Relaxed structures from a DFT study of the gas-phase abstraction RhCl(CO)2 + SiH3 → Rh(CO)2 + SiH3Cl

They can include metastable forms and fragments. Learned potentials proposed many of the starting structures.

The reactants' complex (2 C, 1 Cl, 3 H, 2 O, 1 Rh and 1 Si atoms, doublet), relaxed in ωB97X-D3(BJ):
10
pbc="F F F"
Rh 1.033 -0.104 0.577
C 0.392 1.707 1.078
O -0.19 2.668 1.231
C 1.594 0.331 -1.187
O 1.912 0.611 -2.243
Cl 0.409 -1.34 2.384
Si -0.965 -0.861 -0.308
H -0.94 -2.336 -0.447
H -1.175 -0.261 -1.655
H -2.07 -0.414 0.57
